Relaxed structures from a DFT study of interstitial O in amorphous InGaZnO4

They can include metastable forms and reference structures, such as a clean host or a free molecule. Learned potentials proposed many of the starting structures, and made any amorphous part.

A periodic cell (Ga24In24O97Zn24), relaxed in r2SCAN:
169
Lattice="12.9591 0 0 0 12.9591 0 0 0 12.9591" pbc="T T T"
O 7.567 0.426 0.16
O 10.421 0.625 0.237
Zn 1.21 10.168 0.215
O 3.356 5.737 0.293
In 5.379 6.184 0.409
Zn 11.325 9.798 0.497
In 10.242 2.669 0.588
Zn 8.793 8.277 0.793
In 12.058 6.881 0.891
O 0.466 0.946 1.091
Zn 11.86 12.73 1.092
O 7.654 6.796 1.162
O 2.811 9.683 1.156
O 9.591 4.533 1.252
O 12.664 10.973 1.284
O 6.69 2.571 1.534
O 10.53 8.311 1.491
In 2.563 4.253 1.558
In 4.375 11.048 1.596
O 3.537 12.943 1.628
O 6.11 9.594 1.688
O 8.967 11.403 1.713
Ga 7.115 0.832 1.91
O 4.067 2.944 2.045
Zn 1.68 12.693 2.073
O 0.847 7.026 2.197
O 5.686 5.382 2.306
O 0.666 3.929 2.36
Ga 7.371 10.809 2.361
O 6.199 12.278 2.479
O 10.949 2.549 2.598
In 2.317 8.351 2.636
Ga 5.69 3.552 2.73
Ga 3.705 1.358 2.853
O 11.57 5.944 2.86
Ga 7.54 6.173 2.914
In 12.888 2.043 3.049
O 4.189 7.646 3.05
O 8.505 0.969 3.112
O 11.747 12.617 3.138
Ga 0.461 5.544 3.226
Ga 12.618 10.968 3.229
Zn 9.865 12.503 3.22
In 10.151 4.373 3.299
O 1.468 11.245 3.31
O 1.946 1.308 3.47
O 2.836 5.215 3.523
Zn 10.934 7.824 3.491
O 8.065 4.54 3.656
O 9.094 7.137 3.791
O 4.242 10.703 3.806
Ga 4.571 5.985 3.885
In 5.533 9.007 3.877
O 11.947 9.434 3.916
O 7.417 9.963 3.965
O 5.098 1.349 4.091
O 6.434 7.016 4.174
Zn 5.131 12.354 4.45
O 5.357 4.153 4.5
O 1.967 8.883 4.637
Ga 2.45 10.819 4.894
O 0.535 5.405 5.05
In 8.047 1.073 5.069
O 12.933 1.74 5.135
O 8.906 6.808 5.223
O 9.428 12.1 5.161
O 10.847 4.078 5.34
Ga 1.755 1.158 5.416
Zn 7.19 4.532 5.367
O 3.069 12.63 5.354
O 11.441 7.262 5.503
Zn 8.098 10.725 5.547
In 2.412 4.726 5.614
O 3.993 6.242 5.747
O 6.734 12.442 5.723
Ga 7.244 7.626 5.821
In 12.875 8.941 5.784
In 4.875 2.547 5.947
O 2.768 2.689 5.875
Ga 11.853 5.498 5.897
O 0.597 10.955 5.866
O 7.064 2.647 6.048
O 5.729 8.725 6.077
Zn 11.447 2.344 6.184
In 3.075 8.115 6.326
O 8.471 9.028 6.515
O 9.572 1.497 6.564
O 3.312 10.205 6.589
O 6.919 5.959 6.711
Ga 10.073 7.933 6.65
Ga 9.919 12.595 6.874
O 1.172 7.939 7.139
O 1.383 0.365 7.239
O 11.235 9.334 7.162
Ga 0.14 11.898 7.322
O 4.759 0.992 7.44
In 3.369 12.172 7.432
Ga 5.206 5.953 7.478
Ga 6.339 12.779 7.505
O 4.763 4.128 7.581
O 11.532 12.784 7.641
Zn 8.107 2.417 7.716
O 2.042 5.041 7.711
O 12.163 5.496 7.698
O 8.699 11.743 7.983
O 12.431 2.462 8.108
O 9.543 6.873 8.076
O 4.207 7.452 8.055
In 5.298 9.426 8.077
O 5.3 11.467 8.146
Zn 8.59 9.781 8.363
Zn 8.017 5.728 8.518
Zn 1.346 1.696 8.648
In 0.844 6.565 8.61
O 7.123 0.983 8.673
Ga 3.274 4.151 8.711
Ga 12.184 4.093 8.841
O 8.317 3.854 8.887
Zn 11.807 9.518 8.993
O 0.089 11.025 9.014
Zn 11.601 1.01 9.246
O 7.025 9.087 9.215
O 2.937 2.471 9.323
O 6.144 6.117 9.254
O 2.685 12.297 9.382
In 4.898 1.555 9.544
Zn 8.525 0.002 9.617
O 12.287 7.709 9.748
O 9.848 1.433 9.797
O 9.925 9.295 9.822
O 4.109 9.444 9.873
O 10.795 4.422 10.046
In 10.319 7.025 10.038
O 0.443 4.643 10.141
Ga 9.375 3.177 10.219
O 3.822 5.136 10.222
In 4.029 7.394 10.189
Ga 1.072 12 10.226
O 0.319 0.794 10.404
O 1.979 7.063 10.405
Zn 5.871 4.638 10.455
Zn 7.032 7.644 10.463
O 8.472 6.399 10.717
O 5.92 2.781 10.79
In 3.833 11.224 10.847
O 5.009 12.933 10.785
O 8.196 11.812 11.147
Ga 9.052 10.136 11.194
Zn 0.473 7.715 11.366
Ga 12.018 4.819 11.576
In 2.174 5.116 11.565
O 1.812 11.259 11.711
O 5.443 7.62 11.817
Zn 6.379 12.44 11.933
O 8.802 3.234 11.962
O 10.77 6.2 12.133
In 0.641 1.952 12.228
O 7.974 9.038 12.206
O 11.894 3.127 12.304
O 6.572 4.861 12.334
O 10.304 10.901 12.311
Zn 6.811 2.842 12.503
O 0.363 5.863 12.473
O 5.143 10.966 12.535
O 2.103 3.297 12.59
In 8.648 5.402 12.591
Zn 6.051 9.279 12.671
O 12.855 8.699 12.82
Ga 9.14 12.301 12.935

A periodic cell (Ga24In24O97Zn24), relaxed in HSE06:
169
Lattice="12.9591 0 0 0 12.9591 0 0 0 12.9591" pbc="T T T"
O 7.546 0.427 0.166
Zn 1.218 10.158 0.208
O 10.404 0.625 0.26
O 3.37 5.717 0.276
In 5.385 6.158 0.385
Zn 11.348 9.801 0.482
In 10.263 2.667 0.577
Zn 8.806 8.267 0.786
In 12.076 6.89 0.88
O 0.459 0.958 1.102
Zn 11.855 12.739 1.117
O 9.596 4.51 1.238
O 7.677 6.781 1.157
O 2.795 9.687 1.193
O 12.678 10.976 1.28
O 6.676 2.572 1.54
O 10.551 8.307 1.47
In 2.573 4.263 1.551
In 4.358 11.044 1.602
O 3.525 12.934 1.642
O 6.082 9.61 1.697
O 8.926 11.411 1.718
Ga 7.114 0.84 1.917
O 4.056 2.944 2.034
Zn 1.669 12.701 2.099
O 0.855 7.032 2.199
O 5.683 5.397 2.292
O 0.69 3.943 2.357
Ga 7.335 10.823 2.368
O 6.183 12.297 2.483
O 10.981 2.565 2.581
Ga 5.67 3.569 2.71
In 2.316 8.35 2.66
Ga 3.701 1.361 2.848
O 11.574 5.943 2.838
Ga 7.55 6.192 2.914
O 8.489 0.972 3.133
In 12.911 2.078 3.051
O 4.18 7.662 3.084
O 11.713 12.578 3.138
Ga 0.459 5.552 3.217
Ga 12.609 10.954 3.221
Zn 9.835 12.483 3.232
In 10.165 4.37 3.279
O 1.446 11.261 3.34
O 1.949 1.32 3.472
O 2.856 5.212 3.519
Zn 10.94 7.822 3.482
O 8.099 4.576 3.653
O 9.088 7.177 3.801
O 4.235 10.707 3.81
Ga 4.575 5.996 3.886
In 5.518 9.018 3.897
O 11.96 9.423 3.925
O 7.385 9.982 3.971
O 5.067 1.352 4.103
O 6.435 7.026 4.166
Zn 5.125 12.358 4.449
O 5.366 4.154 4.483
O 1.963 8.882 4.647
Ga 2.436 10.816 4.906
O 0.546 5.399 5.034
In 8.041 1.064 5.082
O 12.942 1.74 5.122
O 8.909 6.846 5.199
O 9.414 12.093 5.175
O 10.87 4.08 5.316
Zn 7.19 4.525 5.345
Ga 1.762 1.166 5.419
O 3.055 12.628 5.37
O 11.445 7.253 5.509
In 2.421 4.739 5.606
Zn 8.096 10.712 5.554
O 3.988 6.256 5.746
O 6.727 12.46 5.733
Ga 7.246 7.629 5.815
In 12.872 8.939 5.794
In 4.872 2.551 5.943
O 2.773 2.705 5.862
Ga 11.87 5.494 5.888
O 0.603 10.936 5.903
O 7.056 2.642 6.041
O 5.742 8.729 6.084
Zn 11.453 2.342 6.174
In 3.068 8.117 6.338
O 8.477 9.02 6.525
O 9.566 1.489 6.555
O 3.306 10.197 6.588
O 6.924 5.961 6.694
Ga 10.077 7.923 6.653
Ga 9.92 12.594 6.876
O 1.171 7.928 7.135
O 1.384 0.37 7.244
O 11.24 9.315 7.167
Ga 0.142 11.907 7.33
In 3.36 12.159 7.43
O 4.744 1.006 7.454
Ga 5.221 5.959 7.475
Ga 6.304 12.798 7.501
O 4.759 4.143 7.565
O 11.538 12.798 7.62
Zn 8.093 2.405 7.715
O 2.047 5.049 7.702
O 12.177 5.48 7.687
O 8.74 11.727 8
O 12.436 2.466 8.119
O 9.552 6.875 8.089
O 4.226 7.455 8.056
In 5.311 9.424 8.081
O 5.288 11.459 8.109
Zn 8.598 9.77 8.373
Zn 8.033 5.71 8.496
In 0.841 6.56 8.6
O 7.127 0.964 8.664
Zn 1.349 1.699 8.655
Ga 3.279 4.163 8.698
Ga 12.19 4.095 8.845
O 8.344 3.841 8.879
Zn 11.801 9.52 8.997
O 0.066 11.048 9.028
Zn 11.608 1.008 9.242
O 6.17 6.099 9.239
O 7.023 9.084 9.218
O 2.942 2.486 9.315
O 2.68 12.278 9.373
In 4.872 1.546 9.56
Zn 8.531 12.948 9.611
O 12.277 7.699 9.738
O 9.856 1.422 9.805
O 9.922 9.294 9.851
O 4.122 9.444 9.871
In 10.313 7.041 10.048
O 10.809 4.401 10.051
O 0.446 4.654 10.139
Ga 9.389 3.165 10.215
O 3.82 5.147 10.211
In 4.014 7.404 10.182
Ga 1.074 12.003 10.229
O 0.333 0.796 10.426
O 1.98 7.058 10.388
Zn 5.864 4.63 10.451
Zn 7.025 7.625 10.453
O 8.488 6.415 10.749
O 5.902 2.771 10.785
In 3.826 11.215 10.842
O 5.005 12.912 10.767
Ga 9.043 10.14 11.214
O 8.194 11.815 11.161
Zn 0.46 7.691 11.35
Ga 12.026 4.818 11.573
In 2.178 5.113 11.556
O 1.821 11.244 11.697
O 5.429 7.607 11.813
Zn 6.365 12.421 11.936
O 8.813 3.229 11.955
O 10.789 6.195 12.128
In 0.646 1.954 12.244
O 7.965 9.053 12.225
O 11.91 3.128 12.306
O 6.586 4.853 12.324
O 10.287 10.904 12.332
Zn 6.824 2.833 12.491
O 0.373 5.861 12.468
O 5.116 10.958 12.537
O 2.095 3.304 12.584
In 8.659 5.387 12.591
Zn 6.04 9.273 12.679
O 12.867 8.694 12.804
Ga 9.124 12.307 12.948

A periodic cell (Ga24In24O97Zn24, charge -1, net moment 1 μB), relaxed in r2SCAN:
169
Lattice="12.9591 0 0 0 12.9591 0 0 0 12.9591" pbc="T T T"
O 7.561 0.47 0.149
Zn 1.262 10.181 0.201
O 10.411 0.656 0.264
O 3.366 5.737 0.274
In 5.402 6.162 0.378
Zn 11.395 9.832 0.382
In 10.248 2.694 0.588
In 12.088 6.909 0.873
O 7.521 6.742 1.034
O 0.461 0.95 1.097
Zn 8.786 8.23 1.125
Zn 11.852 12.732 1.083
O 9.601 4.555 1.24
O 2.831 9.668 1.165
O 12.709 10.998 1.258
O 10.665 8.368 1.355
O 6.682 2.585 1.545
In 2.559 4.279 1.562
In 4.389 11.03 1.592
O 3.511 12.912 1.622
O 6.114 9.58 1.727
O 8.953 11.428 1.71
Ga 7.111 0.847 1.911
O 4.031 2.918 2.034
Zn 1.654 12.657 2.071
O 0.871 6.993 2.181
O 5.635 5.375 2.3
O 0.657 3.937 2.362
Ga 7.367 10.817 2.369
O 6.185 12.289 2.44
O 10.95 2.559 2.603
In 2.305 8.351 2.645
Ga 5.642 3.557 2.708
Ga 3.685 1.329 2.845
O 11.541 5.973 2.873
Ga 7.562 6.264 2.883
In 12.89 2.045 3.046
O 8.495 0.973 3.123
O 8.906 7.593 3.085
O 4.168 7.665 3.096
O 11.731 12.592 3.124
Ga 0.418 5.548 3.23
Ga 12.591 10.933 3.2
Zn 9.853 12.501 3.226
In 10.16 4.386 3.294
O 1.442 11.217 3.319
O 1.929 1.282 3.47
O 2.858 5.201 3.526
Zn 10.791 7.823 3.519
O 8.117 4.663 3.661
O 4.231 10.705 3.809
Ga 4.586 5.992 3.882
In 5.535 9.008 3.906
O 11.905 9.42 3.907
O 7.338 10.088 4.023
O 5.071 1.319 4.088
O 6.412 6.996 4.179
Zn 5.154 12.331 4.441
O 5.368 4.122 4.494
O 1.947 8.87 4.644
Ga 2.437 10.806 4.895
O 0.532 5.37 5.045
In 8.064 1.07 5.087
O 12.924 1.729 5.135
O 9.428 12.124 5.185
O 10.846 4.074 5.343
Zn 7.194 4.541 5.331
O 8.956 6.965 5.331
Ga 1.745 1.139 5.418
O 3.046 12.617 5.36
O 11.475 7.26 5.492
In 2.417 4.707 5.598
Zn 8.102 10.741 5.608
O 6.73 12.469 5.741
O 3.991 6.221 5.75
Ga 7.285 7.617 5.814
In 12.855 8.925 5.774
In 4.879 2.528 5.938
O 2.767 2.668 5.869
Ga 11.848 5.503 5.892
O 0.596 10.932 5.887
O 7.073 2.652 6.042
O 5.734 8.681 6.093
Zn 11.446 2.349 6.186
In 3.076 8.101 6.324
O 9.579 1.505 6.594
Ga 10.021 7.934 6.63
O 8.418 9.119 6.625
O 3.324 10.19 6.577
O 6.919 5.93 6.7
Ga 9.916 12.602 6.907
O 1.174 7.934 7.136
O 1.373 0.352 7.246
O 11.217 9.318 7.161
Ga 0.139 11.878 7.336
O 4.753 0.981 7.446
In 3.371 12.152 7.424
Ga 5.209 5.935 7.454
Ga 6.34 12.777 7.523
O 4.759 4.107 7.57
Zn 8.083 2.415 7.726
O 2.035 5.018 7.699
O 12.159 5.477 7.694
O 11.532 12.761 7.67
O 8.7 11.763 8.025
O 12.426 2.444 8.111
O 9.547 6.901 8.124
O 4.216 7.43 8.051
In 5.319 9.407 8.075
O 5.306 11.451 8.145
Zn 8.042 5.72 8.478
Zn 8.584 9.794 8.452
Zn 1.337 1.691 8.642
In 0.838 6.55 8.591
O 7.118 0.979 8.694
Ga 3.274 4.139 8.7
Ga 12.182 4.078 8.839
O 8.31 3.848 8.899
Zn 11.798 9.506 8.984
O 0.105 11.008 9.03
O 6.157 6.088 9.23
Zn 11.598 0.998 9.264
O 2.923 2.463 9.325
O 6.998 9.124 9.31
O 2.708 12.3 9.378
In 4.868 1.522 9.554
O 12.294 7.705 9.737
Zn 8.514 12.949 9.656
O 9.846 1.415 9.824
O 4.061 9.433 9.828
O 9.928 9.299 9.893
O 10.8 4.388 10.044
O 0.446 4.628 10.135
In 10.315 7.049 10.075
Ga 9.375 3.166 10.224
O 3.832 5.116 10.209
In 4.033 7.385 10.179
Ga 1.096 11.999 10.223
O 0.325 0.785 10.41
Zn 5.88 4.6 10.423
O 1.991 7.033 10.376
Zn 7.005 7.59 10.427
O 8.463 6.407 10.73
O 5.912 2.744 10.776
In 3.862 11.196 10.84
O 5.014 12.914 10.81
O 8.188 11.786 11.188
Zn 0.501 7.71 11.333
Ga 9.08 10.111 11.307
Ga 12.024 4.816 11.569
In 2.183 5.104 11.553
O 1.855 11.287 11.711
O 5.452 7.625 11.792
O 8.803 3.232 11.964
Zn 6.383 12.406 11.96
O 10.785 6.186 12.105
In 0.649 1.948 12.233
O 11.908 3.128 12.31
O 6.554 4.81 12.294
O 10.377 11.007 12.277
O 8.087 9.08 12.441
Zn 6.819 2.81 12.488
O 0.376 5.862 12.463
O 5.172 10.913 12.533
O 2.106 3.295 12.595
In 8.627 5.414 12.585
Zn 6.146 9.242 12.702
O 12.946 8.725 12.774
Ga 9.139 12.331 12.938

A periodic cell (Ga24In24O97Zn24, charge -1, net moment 1 μB), relaxed in HSE06:
169
Lattice="12.9591 0 0 0 12.9591 0 0 0 12.9591" pbc="T T T"
O 7.542 0.462 0.156
Zn 1.261 10.17 0.194
O 10.393 0.654 0.284
O 3.388 5.717 0.258
In 5.42 6.151 0.373
Zn 11.404 9.826 0.392
In 10.268 2.692 0.576
In 12.106 6.913 0.863
O 0.453 0.962 1.105
O 7.549 6.732 1.054
Zn 8.795 8.234 1.094
Zn 11.847 12.74 1.109
O 9.608 4.536 1.227
O 2.811 9.677 1.199
O 12.716 10.997 1.259
O 10.67 8.345 1.353
O 6.67 2.585 1.548
In 2.581 4.287 1.555
In 4.367 11.031 1.6
O 3.501 12.909 1.635
O 6.083 9.598 1.731
O 8.914 11.43 1.716
Ga 7.11 0.854 1.915
O 4.029 2.918 2.029
Zn 1.646 12.67 2.096
O 0.878 7.004 2.182
O 5.621 5.385 2.293
O 0.69 3.949 2.353
Ga 7.328 10.832 2.373
O 6.167 12.309 2.445
O 10.982 2.579 2.585
Ga 5.633 3.573 2.696
In 2.305 8.352 2.666
Ga 3.683 1.334 2.844
O 11.557 5.963 2.852
Ga 7.589 6.286 2.901
In 12.914 2.084 3.047
O 8.479 0.973 3.141
O 4.16 7.679 3.122
O 11.699 12.556 3.125
Ga 0.431 5.554 3.218
O 8.92 7.599 3.17
Ga 12.587 10.925 3.197
Zn 9.824 12.479 3.236
In 10.172 4.387 3.276
O 1.425 11.237 3.346
O 1.932 1.296 3.472
O 2.871 5.201 3.523
Zn 10.819 7.821 3.501
O 8.14 4.678 3.655
O 4.223 10.71 3.814
Ga 4.588 6.002 3.881
In 5.517 9.018 3.922
O 11.927 9.41 3.914
O 7.303 10.104 4.024
O 5.044 1.322 4.103
O 6.408 7.005 4.173
Zn 5.153 12.335 4.438
O 5.373 4.123 4.483
O 1.945 8.871 4.652
Ga 2.424 10.805 4.907
O 0.545 5.369 5.029
In 8.057 1.063 5.097
O 12.933 1.732 5.12
O 9.415 12.112 5.194
O 10.869 4.076 5.319
Zn 7.193 4.534 5.314
O 8.95 6.948 5.322
Ga 1.752 1.149 5.42
O 3.03 12.616 5.376
O 11.474 7.251 5.497
In 2.425 4.721 5.593
Zn 8.103 10.723 5.604
O 3.984 6.238 5.75
O 6.726 12.485 5.748
Ga 7.282 7.618 5.806
In 12.851 8.923 5.783
In 4.875 2.534 5.934
O 2.771 2.686 5.858
Ga 11.866 5.498 5.881
O 0.598 10.915 5.919
O 7.066 2.645 6.036
O 5.745 8.689 6.098
Zn 11.451 2.348 6.174
In 3.067 8.104 6.336
O 9.574 1.496 6.578
Ga 10.027 7.916 6.631
O 8.431 9.097 6.613
O 3.312 10.183 6.577
O 6.917 5.933 6.686
Ga 9.918 12.599 6.904
O 1.172 7.923 7.133
O 1.373 0.358 7.25
O 11.22 9.296 7.165
Ga 0.14 11.889 7.342
In 3.362 12.142 7.423
O 4.74 0.996 7.459
Ga 5.217 5.942 7.453
Ga 6.306 12.796 7.515
O 4.752 4.123 7.557
O 11.538 12.779 7.646
Zn 8.076 2.404 7.723
O 2.04 5.028 7.692
O 12.175 5.465 7.681
O 8.744 11.741 8.035
O 12.432 2.451 8.12
O 9.552 6.896 8.132
O 4.23 7.437 8.055
In 5.331 9.405 8.079
O 5.294 11.444 8.103
Zn 8.596 9.776 8.444
Zn 8.048 5.703 8.458
In 0.836 6.547 8.585
O 7.126 0.959 8.681
Zn 1.341 1.692 8.65
Ga 3.276 4.151 8.69
Ga 12.19 4.083 8.841
O 8.341 3.837 8.886
Zn 11.793 9.506 8.988
O 0.079 11.031 9.041
O 6.178 6.074 9.221
Zn 11.605 0.999 9.256
O 2.931 2.477 9.317
O 7.003 9.108 9.293
O 2.699 12.28 9.368
In 4.849 1.522 9.566
Zn 8.525 12.936 9.644
O 12.284 7.694 9.727
O 9.855 1.407 9.828
O 4.086 9.436 9.835
O 9.923 9.295 9.914
O 10.816 4.368 10.047
O 0.45 4.643 10.132
In 10.309 7.057 10.08
Ga 9.389 3.156 10.22
O 3.826 5.13 10.199
In 4.02 7.396 10.176
Ga 1.093 12.001 10.226
O 0.338 0.788 10.431
Zn 5.865 4.602 10.43
O 1.991 7.035 10.365
Zn 7.001 7.576 10.421
O 5.896 2.741 10.772
O 8.478 6.422 10.763
In 3.85 11.193 10.836
O 5.014 12.894 10.779
O 8.189 11.792 11.195
Zn 0.484 7.689 11.32
Ga 9.068 10.116 11.316
Ga 12.034 4.816 11.565
In 2.19 5.106 11.551
O 1.857 11.268 11.697
O 5.439 7.613 11.791
O 8.814 3.229 11.957
Zn 6.371 12.395 11.955
O 10.806 6.184 12.097
In 0.654 1.953 12.249
O 11.923 3.131 12.31
O 6.568 4.811 12.292
O 10.352 10.995 12.306
O 8.057 9.096 12.436
Zn 6.829 2.81 12.48
O 0.387 5.86 12.46
O 5.14 10.919 12.537
O 2.102 3.302 12.586
In 8.635 5.404 12.59
Zn 6.118 9.247 12.705
O 12.945 8.718 12.76
Ga 9.125 12.331 12.95

A periodic cell (Ga24In24O97Zn24, charge -1, net moment 1 μB), relaxed in HSE06:
169
Lattice="12.9591 0 0 0 12.9591 0 0 0 12.9591" pbc="T T T"
O 7.58 0.581 0.047
O 10.549 0.747 0.098
O 8.009 9.676 0.183
Zn 1.125 10.209 0.235
O 3.363 5.697 0.27
In 5.382 6.182 0.374
Zn 11.224 9.769 0.523
In 10.27 2.745 0.579
In 12.11 6.903 0.923
O 0.491 0.922 1.086
O 7.579 6.779 1.142
Zn 11.846 12.734 1.084
O 2.73 9.781 1.209
O 9.464 4.514 1.27
O 12.562 10.939 1.361
O 6.593 2.487 1.487
In 2.624 4.166 1.484
Zn 8.678 8.326 1.562
O 10.605 8.265 1.61
In 4.372 11.069 1.575
O 5.897 9.6 1.741
O 9.005 11.829 1.659
O 3.531 12.936 1.716
Ga 7.195 0.789 1.844
Ga 7.519 10.714 1.892
O 4.104 2.962 2.142
O 0.887 7.072 2.212
Zn 1.67 12.688 2.172
O 0.739 3.874 2.281
O 5.552 5.408 2.296
O 6.338 12.18 2.398
O 10.954 2.641 2.587
In 2.311 8.415 2.649
Ga 5.825 3.587 2.752
O 11.717 5.841 2.8
Ga 3.716 1.377 2.905
Ga 7.549 6.028 2.871
In 12.874 2.061 3.028
O 8.478 1.14 3.137
O 11.753 12.73 3.123
Ga 0.613 5.499 3.177
O 4.119 7.67 3.189
O 8.121 9.506 3.188
In 10.081 4.457 3.289
Ga 12.476 11.012 3.283
Zn 9.848 12.712 3.252
O 1.339 11.239 3.391
O 1.94 1.316 3.502
O 7.665 4.233 3.524
O 2.704 5.219 3.505
Zn 10.796 7.524 3.535
O 9.201 6.4 3.656
In 5.614 9.006 3.736
Ga 4.443 5.943 3.831
O 4.257 10.716 3.84
O 6.551 7.047 4.092
O 11.559 9.603 4.104
O 5.088 1.298 4.151
Zn 5.309 12.289 4.341
O 5.172 4.164 4.518
O 1.847 8.91 4.643
Zn 9.423 9.961 4.575
Ga 2.428 10.82 4.908
In 7.844 1.264 5.002
O 0.521 5.319 5.02
O 9.606 11.812 5.032
O 12.891 1.75 5.115
Zn 7.004 4.542 5.315
Ga 1.688 1.153 5.439
O 10.758 4.049 5.351
O 2.943 12.606 5.413
O 11.367 7.183 5.526
In 2.396 4.713 5.633
O 3.95 6.268 5.711
Ga 7.268 7.662 5.696
O 6.739 12.613 5.683
In 12.799 8.974 5.802
O 2.705 2.685 5.91
Ga 11.862 5.408 5.858
O 8.832 8.577 5.902
O 5.9 8.892 5.859
In 4.797 2.532 5.957
O 0.595 10.917 5.983
Zn 11.351 2.273 6.128
O 6.96 2.744 6.129
In 2.961 8.062 6.28
O 9.452 1.377 6.417
O 6.987 6.026 6.607
O 3.344 10.123 6.602
Ga 9.815 12.465 6.714
Ga 10.22 7.85 6.864
O 1.09 7.901 7.108
O 1.318 0.39 7.29
O 11.251 9.309 7.288
Ga 5.253 5.98 7.434
Ga 0.066 11.942 7.351
In 3.331 12.18 7.429
Ga 6.305 12.818 7.433
O 4.707 1.015 7.465
O 4.738 4.19 7.534
O 11.434 12.816 7.507
Zn 8.108 2.366 7.712
O 2.046 5.1 7.709
O 12.154 5.477 7.661
In 5.218 9.486 7.832
O 4.265 7.485 7.972
O 8.761 11.71 8.023
O 12.409 2.48 8.11
O 5.284 11.494 8.065
O 9.594 6.833 8.212
Zn 8.067 5.677 8.457
O 7.103 8.75 8.508
O 7.12 0.949 8.638
In 0.785 6.568 8.623
Zn 8.581 9.912 8.587
Zn 1.327 1.745 8.674
Ga 3.282 4.204 8.696
O 8.413 3.835 8.82
Ga 12.159 4.105 8.838
O 12.928 11.138 9.077
Zn 11.582 0.984 9.163
O 6.213 6.044 9.173
Zn 11.741 9.595 9.155
O 2.945 2.522 9.298
O 2.668 12.232 9.369
In 4.88 1.555 9.547
Zn 8.564 0.014 9.576
O 9.86 1.463 9.755
O 12.261 7.731 9.771
O 4.201 9.482 9.766
O 9.895 9.313 10.002
O 10.819 4.423 10.07
O 0.443 4.716 10.102
In 3.995 7.474 10.132
Ga 9.404 3.192 10.216
O 3.828 5.209 10.19
In 10.291 7.118 10.194
Zn 6.964 7.601 10.248
Ga 1.065 12.033 10.249
O 0.331 0.828 10.413
O 1.975 7.119 10.368
Zn 5.842 4.648 10.481
O 5.931 2.781 10.74
O 7.233 9.475 10.71
O 8.444 6.506 10.819
In 3.851 11.204 10.829
O 4.998 12.923 10.756
O 8.276 11.94 11.176
Zn 0.47 7.736 11.372
Ga 8.886 10.129 11.438
In 2.183 5.148 11.545
Ga 12.037 4.868 11.569
O 1.811 11.229 11.695
O 5.38 7.601 11.783
O 8.827 3.289 11.938
Zn 6.417 12.439 11.88
O 10.79 6.205 12.164
In 0.619 1.961 12.255
O 11.945 3.208 12.344
O 6.554 4.831 12.333
O 10.338 10.941 12.298
O 0.394 5.913 12.446
Zn 6.853 2.771 12.476
O 2.119 3.288 12.502
Zn 6.115 9.283 12.549
O 5.14 10.983 12.519
In 8.607 5.458 12.622
O 12.816 8.725 12.811
Ga 9.226 12.463 12.828
